Relaxed surfaces of Co4P3Ge (P21/m)

Miller indices refer to the conventional cell with roughly a = 7.6 Å, b = 3.3 Å, c = 15.1 Å, beta = 96.0°. A slab's termination, or an adsorbate's site, needn't be the most stable one. Unless it was free, the lattice is the bulk crystal's, which may come from another functional.

A (100) slab with CO added as an adsorbate (CCo32Ge8OP24), relaxed in RPBE with the first 32 atoms held:
66
Lattice="6.648 0 0 0 15.3119 0 0 0 20.8562" pbc="T T F"
Ge 0.831 2.156 5.721
Ge 4.155 2.156 5.721
P 0.831 9.654 5.927
P 4.155 9.654 5.927
P 0.831 6.588 6.333
P 4.155 6.588 6.333
Co 2.493 0.304 6.375
Co 5.817 0.304 6.375
P 0.831 14.062 6.409
P 4.155 14.062 6.409
Co 2.493 8.159 6.612
Co 5.817 8.159 6.612
Co 0.831 4.4 6.653
Co 4.155 4.4 6.653
Co 0.831 11.826 6.687
Co 4.155 11.826 6.687
Co 2.493 13.537 7.913
Co 5.817 13.537 7.913
P 2.493 3.819 8.002
P 5.817 3.819 8.002
Co 2.493 6.067 8.038
Co 5.817 6.067 8.038
Co 0.831 2.305 8.148
Co 4.155 2.305 8.148
P 2.493 11.337 8.077
P 5.817 11.337 8.077
Co 0.831 9.743 8.155
Co 4.155 9.743 8.155
Ge 2.493 0.584 8.689
Ge 5.817 0.584 8.689
P 2.493 8.233 8.791
P 5.817 8.233 8.791
P 4.155 6.246 9.564
P 0.831 6.257 9.563
Ge 4.155 13.898 9.631
Ge 0.831 13.914 9.676
Co 2.482 4.741 10.204
Co 5.828 4.741 10.204
Co 2.485 12.196 10.236
Co 5.825 12.196 10.236
P 0.831 3.138 10.287
P 4.155 3.164 10.261
Co 0.831 8.424 10.323
Co 4.155 8.414 10.311
P 0.831 10.669 10.348
P 4.155 10.666 10.338
Co 4.155 0.96 10.4
Co 0.831 0.928 10.494
Co 2.511 2.664 11.673
Co 5.799 2.664 11.673
Co 0.831 6.328 11.744
Co 4.155 6.328 11.741
Co 2.499 10.073 11.695
Co 5.811 10.073 11.695
P 2.541 0.446 11.936
P 5.769 0.446 11.936
Co 4.155 14.197 11.926
P 2.495 7.888 12.013
P 5.815 7.888 12.013
Co 0.831 14.197 12.162
P 2.49 4.835 12.433
P 5.82 4.835 12.433
Ge 2.707 12.288 12.64
Ge 5.604 12.288 12.64
C 0.831 14.275 13.929
O 0.83 14.403 15.083
